Relaxed structures from a DFT study of B on Ta's site in Ta2O5 (C2/c)

They can include metastable forms and reference structures, such as a clean host or a free molecule. Learned potentials proposed many of the starting structures, and made any amorphous part.

A periodic cell (BO50Ta19, charge -2), relaxed in r2SCAN:
70
Lattice="6.4114 -7.3006 0.0282 -7.7548 -2.4335 5.341 -5.068 -7.3006 -5.3974" pbc="T T T"
O 1.118 -13.739 -4.07
Ta -0.769 -13.427 -4.13
B 2.001 -12.655 -4.147
Ta -3.634 -10.991 -3.933
O -1.75 -14.971 -3.392
O -1.784 -10.122 -3.386
O 2.106 -11.883 -2.982
O -4.284 -9.482 -2.851
O -0.81 -12.463 -2.55
O -7.181 -10.016 -2.613
O -0.742 -7.638 -2.532
O -3.31 -11.874 -1.987
O 3.143 -9.428 -1.997
O -3.256 -6.988 -1.829
Ta -7.844 -8.539 -1.459
Ta -1.516 -6.132 -1.537
O -6.055 -12.678 -1.385
Ta -1.441 -10.965 -1.428
O 0.368 -10.288 -1.381
O -6.082 -7.788 -1.42
Ta 2.14 -11.003 -1.319
Ta -4.295 -8.471 -1.289
O 0.335 -5.417 -1.289
Ta -4.312 -13.446 -1.181
Ta 2.084 -6.057 -1.232
O -8.816 -11.854 -0.788
O -2.472 -14.308 -0.658
O -2.452 -9.419 -0.697
O 3.977 -6.954 -0.653
O -2.459 -4.517 -0.716
O -4.964 -9.988 -0.153
O -4.94 -5.171 -0.208
O 1.471 -7.582 -0.096
O 1.442 -2.772 -0.141
O -5.108 -14.773 0.048
O -7.91 -14.281 0.111
O -1.386 -11.909 0.127
O -7.777 -9.479 0.106
O -1.444 -2.152 0.12
O -1.413 -7.021 0.165
O -10.231 -10.233 0.543
O -3.972 -2.81 0.617
O -3.902 -12.49 0.689
O -3.962 -7.667 0.703
O 2.469 -5.237 0.715
Ta -8.58 -10.979 1.194
Ta -2.11 -8.489 1.21
Ta -2.106 -3.677 1.2
O -6.729 -11.693 1.26
O -0.335 -9.27 1.319
O -6.717 -6.811 1.296
Ta -8.519 -6.13 1.257
O -0.341 -4.389 1.338
Ta -4.99 -10.962 1.405
Ta 1.43 -8.584 1.445
Ta -4.978 -6.063 1.429
O -3.128 -10.068 2.006
O -3.092 -5.23 1.956
O -9.345 -7.59 2.084
O -5.591 -4.609 2.547
O -5.655 -9.503 2.558
O 0.785 -7.117 2.637
O -2.092 -7.605 2.832
O -8.459 -5.084 2.787
O -4.618 -6.981 3.341
O -4.596 -2.117 3.339
Ta -2.763 -10.913 3.896
Ta -2.766 -6.079 3.91
O -0.999 -10.212 4.052
Ta -5.639 -3.613 4.196

A periodic cell (BO50Ta19), relaxed in r2SCAN:
70
Lattice="6.4114 -7.3006 0.0282 -7.7548 -2.4335 5.341 -5.068 -7.3006 -5.3974" pbc="T T T"
Ta -0.683 -13.423 -4.102
Ta -3.644 -10.93 -4.067
O -5.381 -6.713 -3.732
O -1.786 -14.93 -3.37
O -1.824 -10.047 -3.438
B -4.055 -6.215 -3.35
O 2.21 -12.089 -2.892
O -4.346 -9.465 -2.893
O -0.841 -12.371 -2.581
O -7.208 -9.991 -2.574
O -0.834 -7.582 -2.554
O -3.437 -6.901 -2.151
O -3.32 -11.747 -2.09
O 3.163 -9.435 -2.047
Ta -1.36 -10.837 -1.495
Ta -7.875 -8.492 -1.482
Ta -1.409 -6.028 -1.528
Ta 2.183 -11.027 -1.368
O 0.418 -10.215 -1.423
Ta -4.172 -13.206 -1.337
O -6.036 -12.772 -1.287
Ta -4.315 -8.508 -1.33
O -6.116 -7.816 -1.323
O 0.36 -5.371 -1.277
Ta 2.139 -6.039 -1.23
O -2.479 -9.331 -0.771
O -2.553 -14.249 -0.684
O -8.891 -11.805 -0.727
O -2.458 -4.504 -0.693
O 3.966 -6.93 -0.646
O -4.979 -10.027 -0.203
O -4.951 -5.124 -0.21
O 1.402 -2.69 -0.239
O 1.452 -7.546 -0.124
O -1.472 -11.821 0.043
O -7.838 -14.35 0.097
O -7.934 -9.421 0.12
O -1.506 -6.997 0.098
O -1.445 -2.131 0.109
O -4.003 -12.561 0.64
O -10.487 -10.15 0.632
O -3.982 -7.635 0.627
O -3.961 -2.766 0.631
O 2.444 -5.174 0.679
O -10.923 -8.763 0.782
Ta -8.528 -10.948 1.184
Ta -2.12 -8.472 1.202
Ta -8.51 -6.051 1.213
Ta -2.133 -3.641 1.225
O -6.763 -11.647 1.298
O -0.35 -9.216 1.289
O -6.721 -6.746 1.253
O -0.356 -4.348 1.329
Ta -4.975 -10.931 1.398
Ta 1.436 -8.543 1.411
Ta -4.958 -6.075 1.379
O -3.172 -10.033 1.948
O -3.115 -5.187 1.991
O -9.268 -7.465 2.145
O -5.659 -9.479 2.545
O -5.639 -4.561 2.478
O 0.767 -7.068 2.631
O -8.435 -4.974 2.722
O -2.129 -7.545 2.796
O -4.62 -6.937 3.33
O -4.641 -2.076 3.342
Ta -2.783 -10.904 3.901
Ta -2.781 -6.06 3.938
O -1.037 -10.126 4.015
Ta -5.703 -3.576 4.035

A periodic cell (BO50Ta19, charge +2), relaxed in r2SCAN:
70
Lattice="6.4114 -7.3006 0.0282 -7.7548 -2.4335 5.341 -5.068 -7.3006 -5.3974" pbc="T T T"
Ta -0.687 -13.405 -4.138
Ta -3.627 -10.92 -4.063
O -5.305 -6.636 -3.759
O -1.763 -14.923 -3.403
O -1.791 -10.045 -3.422
B -4.277 -6.091 -3.007
O -4.315 -9.46 -2.89
O 2.12 -12.013 -2.752
O -0.833 -12.378 -2.597
O -7.175 -10.007 -2.595
O -0.851 -7.606 -2.552
O -3.31 -11.742 -2.102
O -3.499 -6.849 -2.066
O 3.128 -9.407 -2.03
Ta -1.372 -10.824 -1.537
Ta -7.844 -8.51 -1.512
Ta -1.468 -6.101 -1.464
Ta -4.197 -13.189 -1.368
O 0.37 -10.169 -1.364
O -6.093 -7.791 -1.36
O 0.296 -5.381 -1.419
O -6.054 -12.756 -1.335
Ta -4.344 -8.577 -1.288
Ta 2.097 -6.044 -1.26
Ta 2.147 -10.916 -1.22
O -2.468 -9.349 -0.76
O -2.562 -14.268 -0.74
O -8.893 -11.788 -0.728
O 3.981 -6.962 -0.67
O -2.446 -4.517 -0.732
O -4.982 -10.07 -0.206
O -4.978 -5.116 -0.169
O 1.44 -2.587 -0.176
O 1.439 -7.531 -0.145
O -7.84 -14.346 0.075
O -1.495 -11.858 0.05
O -7.812 -9.445 0.09
O -1.484 -7.027 0.095
O -1.428 -2.164 0.109
O -4.037 -12.622 0.617
O -3.971 -7.665 0.639
O 2.456 -5.168 0.645
O -3.947 -2.766 0.636
O -10.299 -9.917 0.652
O -10.537 -8.482 0.95
Ta -8.493 -6.025 1.085
Ta -8.473 -10.943 1.174
Ta -2.126 -8.549 1.237
O -6.76 -6.794 1.25
Ta -2.097 -3.676 1.225
O -6.744 -11.697 1.32
O -0.335 -9.218 1.297
O -0.321 -4.372 1.301
Ta -4.979 -10.976 1.416
Ta 1.436 -8.5 1.418
Ta -4.968 -6.124 1.376
O -9.512 -7.837 1.742
O -3.127 -10.113 1.931
O -3.131 -5.203 1.969
O -5.627 -9.479 2.513
O -5.664 -4.576 2.463
O 0.751 -7.064 2.603
O -8.593 -5.196 2.726
O -2.142 -7.564 2.787
O -4.642 -6.935 3.329
O -4.613 -2.068 3.315
Ta -2.78 -10.944 3.908
Ta -2.795 -6.06 3.913
O -1.027 -10.194 3.967
Ta -5.658 -3.589 3.987

A periodic cell (BO50Ta19, charge +4), relaxed in r2SCAN:
70
Lattice="6.4114 -7.3006 0.0282 -7.7548 -2.4335 5.341 -5.068 -7.3006 -5.3974" pbc="T T T"
Ta -0.552 -13.477 -4.128
Ta -3.537 -10.893 -4.084
O -5.295 -6.95 -3.861
O -1.801 -10.022 -3.426
B -4.062 -7.614 -3.44
O -1.788 -14.889 -3.335
O -4.274 -9.027 -3.053
O -0.789 -12.391 -2.607
O -0.878 -7.572 -2.601
O -7.198 -9.956 -2.522
O -3.464 -7.018 -2.156
O -3.324 -11.571 -2.075
O 3.122 -9.464 -2.032
Ta -1.315 -10.84 -1.55
Ta -7.894 -8.422 -1.461
Ta -1.58 -6.148 -1.486
O 0.457 -10.21 -1.443
O 0.209 -5.413 -1.403
Ta -4.208 -13.005 -1.285
O -6.083 -12.716 -1.28
O -6.114 -7.835 -1.242
Ta 2.015 -6.001 -1.231
Ta -4.354 -8.601 -1.088
Ta 2.2 -10.767 -0.859
O -2.581 -14.159 -0.704
O -8.932 -11.781 -0.71
O -2.456 -9.375 -0.709
O -2.52 -4.513 -0.679
O 3.954 -6.953 -0.615
O -5.01 -10.161 -0.227
O -4.985 -5.137 -0.232
O 1.389 -2.644 -0.244
O 1.425 -7.502 -0.098
O -7.805 -14.377 0.11
O -1.43 -11.79 0.057
O -8.042 -9.395 0.135
O -1.527 -7.027 0.119
O -1.485 -2.194 0.137
O -10.763 -8.473 0.303
O -3.996 -7.661 0.621
O 2.42 -5.122 0.632
O -3.985 -12.513 0.652
O -10.774 -10.029 0.786
O -4.001 -2.698 0.769
Ta -8.43 -10.963 1.158
Ta -8.431 -5.917 1.153
O -6.741 -11.705 1.333
Ta -2.073 -8.558 1.255
O -10.924 -7.677 1.297
O -6.743 -6.779 1.285
Ta -2.008 -3.665 1.347
O -0.309 -9.206 1.364
Ta -4.964 -6.08 1.385
Ta -4.976 -10.936 1.516
O -0.255 -4.303 1.479
Ta 1.385 -8.3 1.565
O -3.166 -10.064 1.989
O -9.587 -7.449 1.99
O -3.131 -5.18 1.995
O -5.686 -4.53 2.391
O -5.677 -9.46 2.536
O 0.708 -6.919 2.671
O -2.151 -7.545 2.801
O -8.488 -5.05 2.76
O -4.67 -6.92 3.325
O -4.666 -2.038 3.37
Ta -2.806 -6.093 3.934
Ta -2.77 -10.901 3.96
O -1.031 -10.166 4.006
Ta -5.679 -3.621 3.955

A periodic cell (BO50Ta19, charge +4, atomic moments summing to 1.7 μB), relaxed in r2SCAN:
70
Lattice="6.4114 -7.3006 0.0282 -7.7548 -2.4335 5.341 -5.068 -7.3006 -5.3974" pbc="T T T"
Ta -0.498 -13.522 -4.115
Ta -3.515 -10.94 -4.094
O -5.206 -7.026 -3.93
B -3.923 -7.729 -3.61
O -1.79 -10.08 -3.417
O -1.774 -14.905 -3.348
O -4.216 -9.094 -3.041
O -0.71 -12.426 -2.611
O -0.974 -7.561 -2.57
O -7.177 -9.967 -2.515
O -3.408 -7.079 -2.285
O -3.296 -11.65 -2.068
O 3.105 -9.478 -2.04
Ta -1.324 -10.862 -1.558
Ta -7.9 -8.429 -1.467
Ta -1.463 -6.048 -1.466
O 0.441 -10.212 -1.436
O 0.293 -5.386 -1.37
Ta -4.205 -13.069 -1.265
O -6.069 -12.709 -1.268
O -6.101 -7.811 -1.303
Ta 2.108 -6.04 -1.206
Ta -4.403 -8.645 -1.063
Ta 2.175 -10.774 -0.856
O -2.538 -14.17 -0.706
O -8.899 -11.809 -0.705
O -2.474 -9.391 -0.729
O -2.524 -4.511 -0.722
O 3.968 -6.97 -0.615
O 1.378 -2.748 -0.277
O -5.062 -10.168 -0.223
O -4.976 -5.14 -0.216
O 1.433 -7.528 -0.096
O -7.779 -14.42 0.104
O -1.404 -11.809 0.057
O -7.997 -9.375 0.147
O -1.533 -7.01 0.088
O -1.502 -2.208 0.121
O -4.95 -14.848 0.332
O -4.008 -7.659 0.585
O -3.952 -12.467 0.651
O -10.631 -10.211 0.718
O 2.471 -5.174 0.655
O -4.005 -2.717 0.776
Ta -8.553 -10.918 1.131
Ta -8.423 -5.94 1.142
Ta -2.099 -8.551 1.236
O -6.815 -11.655 1.346
O -0.328 -9.2 1.347
O -6.731 -6.78 1.3
Ta -4.974 -6.024 1.448
Ta -1.996 -3.668 1.355
Ta -5.038 -10.973 1.522
O -11.148 -7.466 1.517
O -0.252 -4.32 1.476
Ta 1.371 -8.329 1.566
O -9.585 -7.488 1.929
O -3.182 -10.058 1.989
O -3.104 -5.186 1.993
O -5.667 -9.467 2.546
O -5.643 -4.536 2.49
O 0.707 -6.951 2.673
O -2.131 -7.538 2.78
O -8.484 -5.066 2.757
O -4.627 -6.946 3.327
O -4.657 -2.03 3.391
Ta -2.772 -10.933 3.928
O -1.045 -10.165 4.024
Ta -2.781 -6.1 3.952
Ta -5.694 -3.571 4.097

A periodic cell (BO50Ta19, charge +1, atomic moments summing to 0.9 μB), relaxed in r2SCAN:
70
Lattice="6.4114 -7.3006 0.0282 -7.7548 -2.4335 5.341 -5.068 -7.3006 -5.3974" pbc="T T T"
Ta -0.709 -13.4 -4.111
Ta -3.634 -10.92 -4.062
O -5.381 -6.676 -3.712
O -1.779 -14.925 -3.368
O -1.808 -10.04 -3.437
B -4.143 -6.152 -3.201
O -4.336 -9.456 -2.898
O 2.18 -12.051 -2.833
O -0.847 -12.365 -2.585
O -7.204 -9.998 -2.575
O -0.846 -7.586 -2.578
O -3.314 -11.739 -2.099
O -3.465 -6.883 -2.115
O 3.175 -9.414 -2.029
Ta -1.368 -10.845 -1.477
Ta -7.875 -8.504 -1.483
Ta -1.408 -6.018 -1.543
O 0.402 -10.199 -1.391
Ta -4.171 -13.196 -1.344
O -6.037 -12.77 -1.295
Ta 2.177 -10.967 -1.308
Ta -4.323 -8.533 -1.317
O -6.117 -7.83 -1.311
O 0.358 -5.36 -1.315
Ta 2.139 -6.038 -1.249
O -2.481 -9.339 -0.765
O -2.575 -14.277 -0.689
O -8.898 -11.785 -0.718
O 3.977 -6.928 -0.656
O -2.439 -4.497 -0.699
O -4.981 -10.052 -0.209
O -4.941 -5.129 -0.212
O 1.429 -2.632 -0.212
O 1.457 -7.535 -0.134
O -1.487 -11.854 0.044
O -7.843 -14.339 0.089
O -7.967 -9.457 0.117
O -1.498 -7.005 0.075
O -1.426 -2.123 0.129
O -4.001 -12.574 0.637
O -10.56 -10.005 0.637
O -3.976 -7.658 0.624
O -3.951 -2.761 0.626
O 2.453 -5.167 0.669
O -11.027 -8.761 0.787
Ta -8.426 -11.01 1.202
Ta -2.092 -8.471 1.19
O -6.727 -6.769 1.249
Ta -8.515 -6.076 1.22
Ta -2.117 -3.649 1.225
O -6.712 -11.694 1.346
O -0.334 -9.22 1.288
Ta -4.954 -6.113 1.35
O -0.338 -4.349 1.319
Ta -4.909 -10.926 1.409
Ta 1.443 -8.52 1.409
O -3.143 -10.048 1.94
O -3.125 -5.186 1.986
O -9.336 -7.536 2.067
O -5.667 -4.566 2.41
O -5.647 -9.474 2.525
O 0.766 -7.063 2.623
O -8.459 -5.025 2.741
O -2.126 -7.543 2.788
O -4.625 -6.926 3.323
O -4.636 -2.085 3.325
Ta -2.757 -10.907 3.921
Ta -2.777 -6.063 3.918
O -1.004 -10.148 4.004
Ta -5.668 -3.624 3.954

A periodic cell (BO50Ta19, charge +2), relaxed in r2SCAN:
70
Lattice="6.4114 -7.3006 0.0282 -7.7548 -2.4335 5.341 -5.068 -7.3006 -5.3974" pbc="T T T"
Ta -0.686 -13.396 -4.125
Ta -3.625 -10.917 -4.064
O -5.318 -6.632 -3.747
O -1.763 -14.92 -3.382
O -1.788 -10.053 -3.425
B -4.203 -6.087 -3.07
O -4.319 -9.454 -2.897
O 2.133 -12.002 -2.768
O -0.831 -12.375 -2.59
O -7.186 -10.006 -2.58
O -0.895 -7.583 -2.605
O -3.307 -11.734 -2.108
O 3.162 -9.401 -2.018
O -3.504 -6.852 -2.049
Ta -1.373 -10.847 -1.493
Ta -7.863 -8.509 -1.5
Ta -1.45 -6.057 -1.503
Ta -4.182 -13.187 -1.362
O 0.375 -10.172 -1.36
O 0.32 -5.372 -1.395
O -6.046 -12.766 -1.319
Ta -4.334 -8.557 -1.302
O -6.109 -7.818 -1.329
Ta 2.119 -6.039 -1.26
Ta 2.155 -10.916 -1.243
O -2.476 -9.355 -0.757
O -2.584 -14.289 -0.709
O -8.898 -11.778 -0.722
O 3.982 -6.943 -0.667
O -2.436 -4.502 -0.713
O -4.988 -10.064 -0.206
O -4.953 -5.119 -0.184
O 1.45 -2.571 -0.174
O 1.446 -7.524 -0.146
O -1.502 -11.879 0.048
O -7.845 -14.335 0.079
O -7.929 -9.466 0.104
O -1.485 -7.025 0.071
O -1.418 -2.139 0.13
O -4.026 -12.595 0.623
O -3.967 -7.671 0.636
O -3.944 -2.753 0.634
O -10.48 -9.846 0.67
O 2.463 -5.163 0.654
O -10.782 -8.607 0.939
Ta -8.413 -11.02 1.186
Ta -2.097 -8.514 1.209
O -6.747 -6.793 1.243
Ta -8.508 -6.064 1.156
Ta -2.102 -3.664 1.229
O -0.326 -9.221 1.293
Ta -4.958 -6.137 1.349
O -0.323 -4.359 1.302
O -6.709 -11.715 1.366
Ta -4.914 -10.943 1.416
Ta 1.443 -8.494 1.414
O -3.117 -10.091 1.934
O -9.474 -7.653 1.915
O -3.134 -5.192 1.979
O -5.692 -4.578 2.408
O -5.63 -9.472 2.514
O 0.758 -7.057 2.608
O -8.534 -5.136 2.747
O -2.131 -7.555 2.783
O -4.638 -6.924 3.323
O -4.62 -2.082 3.304
Ta -2.764 -10.922 3.929
Ta -2.784 -6.065 3.903
Ta -5.65 -3.626 3.931
O -1.004 -10.18 3.982

A periodic cell (BO50Ta19, charge +1, atomic moments summing to 0.9 μB), relaxed in r2SCAN:
70
Lattice="6.4114 -7.3006 0.0282 -7.7548 -2.4335 5.341 -5.068 -7.3006 -5.3974" pbc="T T T"
Ta -0.627 -13.428 -4.124
Ta -3.625 -10.943 -4.085
O -5.232 -6.621 -3.829
O -1.747 -14.927 -3.395
O -1.791 -10.083 -3.435
B -4.127 -6.041 -3.137
O -4.296 -9.46 -2.907
O 2.015 -11.996 -2.676
O -0.8 -12.396 -2.581
O -7.171 -10.022 -2.576
O -0.893 -7.53 -2.614
O -3.299 -11.753 -2.095
O -3.455 -6.83 -2.081
O 3.121 -9.411 -2.039
Ta -1.361 -10.803 -1.587
Ta -7.847 -8.511 -1.529
Ta -4.175 -13.197 -1.35
O 0.363 -10.122 -1.367
O -6.093 -7.784 -1.396
Ta -1.469 -6.1 -1.42
O 0.306 -5.391 -1.398
O -6.027 -12.788 -1.317
Ta -4.332 -8.543 -1.316
Ta 2.125 -10.905 -1.189
Ta 2.105 -6.059 -1.236
O -8.824 -11.861 -0.8
O -2.458 -9.341 -0.791
O -2.555 -14.267 -0.701
O 3.986 -6.974 -0.652
O -2.456 -4.513 -0.713
O 1.4 -2.748 -0.272
O -4.975 -10.032 -0.208
O 1.447 -7.552 -0.132
O -4.988 -5.099 -0.132
O -1.463 -11.799 0.047
O -7.828 -14.371 0.086
O -7.825 -9.409 0.09
O -1.458 -7.039 0.116
O -1.436 -2.176 0.111
O -10.308 -10.242 0.483
O -4.014 -12.581 0.616
O -3.952 -7.665 0.624
O 2.467 -5.196 0.665
O -3.944 -2.768 0.671
Ta -8.603 -10.888 1.106
O -10.715 -8.093 1.146
Ta -8.455 -5.94 1.066
Ta -2.156 -8.58 1.237
O -6.771 -6.808 1.239
Ta -2.098 -3.692 1.241
O -6.787 -11.677 1.256
O -0.341 -9.232 1.291
O -0.326 -4.39 1.327
Ta -5.059 -10.981 1.396
Ta 1.417 -8.52 1.44
Ta -4.98 -6.11 1.41
O -3.139 -10.117 1.941
O -9.644 -7.626 1.859
O -3.088 -5.241 1.957
O -5.641 -9.491 2.529
O -5.612 -4.626 2.495
O 0.769 -7.071 2.615
O -8.561 -5.182 2.737
O -2.111 -7.607 2.784
O -4.611 -6.986 3.327
O -4.616 -2.083 3.312
Ta -2.803 -10.957 3.905
Ta -2.77 -6.093 3.914
O -1.041 -10.222 3.954
Ta -5.675 -3.591 4.071

A periodic cell (BO50Ta19, charge -1, atomic moments summing to 0.8 μB), relaxed in r2SCAN:
70
Lattice="6.4114 -7.3006 0.0282 -7.7548 -2.4335 5.341 -5.068 -7.3006 -5.3974" pbc="T T T"
Ta -0.756 -13.417 -4.154
B 2.014 -12.655 -4.154
O 1.125 -13.736 -4.077
Ta -3.635 -11.005 -3.915
O -1.737 -14.972 -3.383
O -1.764 -10.103 -3.393
O 2.125 -11.884 -2.996
O -4.286 -9.485 -2.857
O -0.809 -12.451 -2.574
O -7.182 -10.019 -2.615
O -0.716 -7.645 -2.567
O -3.306 -11.864 -2.02
O 3.169 -9.428 -2.003
O -3.236 -7 -1.856
Ta -1.496 -6.133 -1.567
Ta -7.84 -8.529 -1.479
O -6.048 -12.679 -1.404
Ta -1.418 -10.97 -1.427
O 0.386 -10.288 -1.391
O -6.083 -7.809 -1.396
Ta 2.165 -11.001 -1.338
Ta -4.273 -8.475 -1.308
Ta 2.098 -6.051 -1.259
O 0.348 -5.409 -1.314
Ta -4.31 -13.453 -1.189
O -8.81 -11.845 -0.788
O -2.461 -14.305 -0.679
O -2.447 -9.427 -0.706
O 3.985 -6.953 -0.664
O -2.445 -4.523 -0.73
O -4.969 -9.994 -0.168
O -4.926 -5.183 -0.236
O 1.482 -7.577 -0.12
O 1.496 -2.639 -0.073
O -5.097 -14.779 0.036
O -7.902 -14.276 0.092
O -1.366 -11.917 0.119
O -7.911 -9.502 0.108
O -1.397 -7.03 0.138
O -1.426 -2.147 0.119
O -10.248 -10.201 0.571
O -3.956 -2.809 0.61
O -3.877 -12.492 0.666
O -3.943 -7.686 0.68
O 2.47 -5.217 0.689
Ta -8.45 -11.072 1.212
Ta -2.066 -8.49 1.19
Ta -8.501 -6.136 1.246
Ta -2.11 -3.667 1.188
O -6.662 -11.734 1.268
O -0.307 -9.281 1.303
O -6.703 -6.828 1.275
O -0.328 -4.381 1.299
Ta -4.911 -10.94 1.393
Ta 1.449 -8.565 1.42
Ta -4.949 -6.115 1.368
O -3.102 -5.226 1.941
O -3.105 -10.074 1.992
O -9.341 -7.6 2.058
O -5.641 -9.506 2.535
O -5.613 -4.633 2.489
O 0.797 -7.118 2.622
O -2.083 -7.599 2.808
O -8.446 -5.093 2.78
O -4.613 -6.973 3.317
O -4.607 -2.126 3.34
Ta -2.75 -10.919 3.895
Ta -2.762 -6.075 3.883
O -0.98 -10.209 4.011
Ta -5.637 -3.65 4.063

A periodic cell (BO120Ta47, charge -2), relaxed in r2SCAN:
168
Lattice="-12.8228 0 -0.0563 -3.7247 7.3006 -10.7666 -3.7247 -7.3006 -10.7666" pbc="T T T"
O -10.521 -0.345 -19.553
O -13.069 0.26 -18.993
O -15.958 -0.329 -18.712
O -12.075 -2.092 -18.191
O -18.469 0.323 -18.024
Ta -16.73 1.183 -17.728
Ta -10.239 -1.185 -17.607
Ta -6.683 -1.168 -17.451
O -8.467 -0.478 -17.537
O -14.879 1.89 -17.479
Ta -13.135 1.25 -17.41
O -17.668 -2.1 -16.884
O -11.239 0.337 -16.857
O -17.68 2.792 -16.893
O -7.358 -2.698 -16.312
O -13.742 -0.295 -16.298
O -7.344 2.138 -16.338
O -10.241 -2.167 -16.04
O -16.638 0.294 -16.014
O -10.232 2.702 -16.025
O -12.746 -2.79 -15.49
O -12.739 2.084 -15.493
O -6.368 -0.366 -15.436
Ta -17.298 -1.173 -14.981
Ta -17.323 3.618 -14.973
Ta -10.895 -3.67 -14.913
O -15.552 -1.966 -14.851
Ta -10.935 1.182 -14.92
O -9.124 -4.366 -14.823
O -9.137 0.493 -14.841
O -15.547 2.934 -14.843
Ta -7.34 -3.636 -14.741
Ta -13.779 -1.265 -14.73
Ta -7.366 1.191 -14.745
Ta -13.783 3.675 -14.721
O -5.531 -2.769 -14.157
O -11.939 -0.358 -14.176
O -5.517 2.083 -14.159
O -11.883 4.502 -14.19
O -8.042 -2.154 -13.612
O -14.445 0.247 -13.623
O -8.015 2.707 -13.625
O -14.38 5.129 -13.621
O -14.451 -4.656 -13.544
O -17.326 -5.125 -13.374
O -17.335 -0.28 -13.354
O -17.347 4.594 -13.399
O -10.906 -2.705 -13.346
O -10.895 2.134 -13.348
O -7.017 -4.513 -12.788
O -13.441 -2.129 -12.779
O -7.025 0.362 -12.783
O -13.402 2.754 -12.818
O -7.01 5.215 -12.797
Ta -11.574 -6.068 -12.208
Ta -5.182 -3.585 -12.234
O -16.217 -2.912 -12.157
Ta -11.607 -1.224 -12.216
Ta -5.169 1.228 -12.215
O -16.215 1.935 -12.173
Ta -11.552 3.651 -12.232
O -9.781 4.369 -12.154
Ta -5.161 6.102 -12.222
Ta -8.023 -6.063 -12.058
O -9.798 -5.349 -12.15
O -9.822 -0.491 -12.147
Ta -14.434 1.236 -12.069
Ta -14.476 -3.693 -11.957
Ta -8.051 -1.183 -12.045
Ta -8.01 3.668 -12.048
Ta -14.437 6.142 -11.986
O -6.186 -2.039 -11.474
O -12.609 0.336 -11.479
O -6.181 2.786 -11.472
O -12.546 5.159 -11.538
O -12.619 -4.547 -11.436
O -15.122 4.541 -11
O -8.676 -2.687 -10.919
O -15.117 -0.261 -10.946
O -8.695 2.167 -10.926
O -8.672 7.051 -10.926
O -15.252 -5.021 -10.737
O -11.534 -2.156 -10.659
O -11.558 2.681 -10.657
O -11.513 -7.026 -10.649
O -5.246 -4.512 -10.648
O -5.173 0.291 -10.627
O -5.16 5.151 -10.638
O -13.975 6.802 -10.222
O -7.673 -5.203 -10.098
O -14.05 -2.738 -10.094
O -7.684 -0.333 -10.094
O -14.086 2.081 -10.124
O -7.673 4.527 -10.106
B -15.895 -5.341 -9.592
Ta -12.319 6.084 -9.57
O -3.964 -6.412 -9.469
Ta -5.847 -6.091 -9.534
Ta -12.243 -3.682 -9.499
Ta -5.838 -1.228 -9.526
Ta -12.246 1.205 -9.543
Ta -5.849 3.646 -9.523
O -10.463 5.347 -9.51
O -10.44 -4.356 -9.448
O -4.061 -1.928 -9.42
Ta -15.104 -1.216 -9.373
O -10.471 0.488 -9.44
Ta -8.699 1.204 -9.355
O -4.072 2.927 -9.426
Ta -15.119 3.637 -9.399
Ta -8.747 6.067 -9.358
Ta -8.682 -3.661 -9.345
O -6.846 -2.758 -8.771
O -13.278 -0.329 -8.79
O -6.86 2.096 -8.78
O -13.26 4.483 -8.807
O -13.078 -5.144 -8.678
O -2.966 -4.566 -8.372
O -2.941 5.15 -8.255
O -9.356 -2.14 -8.24
O -2.96 0.274 -8.204
O -9.371 2.697 -8.229
O -5.882 -5.119 -7.955
O -12.202 -2.631 -7.967
O -5.84 -0.258 -7.955
O -12.248 2.155 -7.966
O -5.839 4.592 -7.948
O -8.364 -4.504 -7.401
O -14.758 -2.104 -7.442
O -8.347 0.355 -7.406
O -14.767 2.781 -7.44
Ta -12.903 -1.186 -6.856
Ta -12.925 3.679 -6.868
Ta -6.505 -3.638 -6.822
O -4.704 -2.967 -6.753
Ta -6.51 1.237 -6.833
O -11.143 4.372 -6.768
Ta -2.928 -3.69 -6.711
Ta -9.365 -1.195 -6.661
O -11.136 -0.463 -6.733
O -4.735 1.948 -6.738
Ta -9.368 3.673 -6.664
Ta -2.956 1.249 -6.636
O -7.52 -2.075 -6.093
O -13.947 0.355 -6.12
O -7.529 2.778 -6.094
O -10.03 -2.694 -5.556
O -3.635 -0.261 -5.534
O -10.04 2.183 -5.526
O -12.928 -2.155 -5.286
O -6.509 0.276 -5.264
O -12.923 2.699 -5.298
O -2.634 -2.791 -4.752
O -9.015 -0.337 -4.714
O -2.614 2.095 -4.703
Ta -13.592 1.211 -4.175
O -5.402 -1.934 -4.071
Ta -7.185 -1.234 -4.14
O -11.818 0.499 -4.076
Ta -3.622 -1.251 -3.982
Ta -10.041 1.207 -3.958
O -1.79 -0.346 -3.395
O -8.201 2.099 -3.4
O -4.291 0.262 -2.852
O -7.173 -0.264 -2.574
O -9.669 0.342 -2.04
O -12.493 -0.493 -1.42
O -2.437 0.359 -0.708
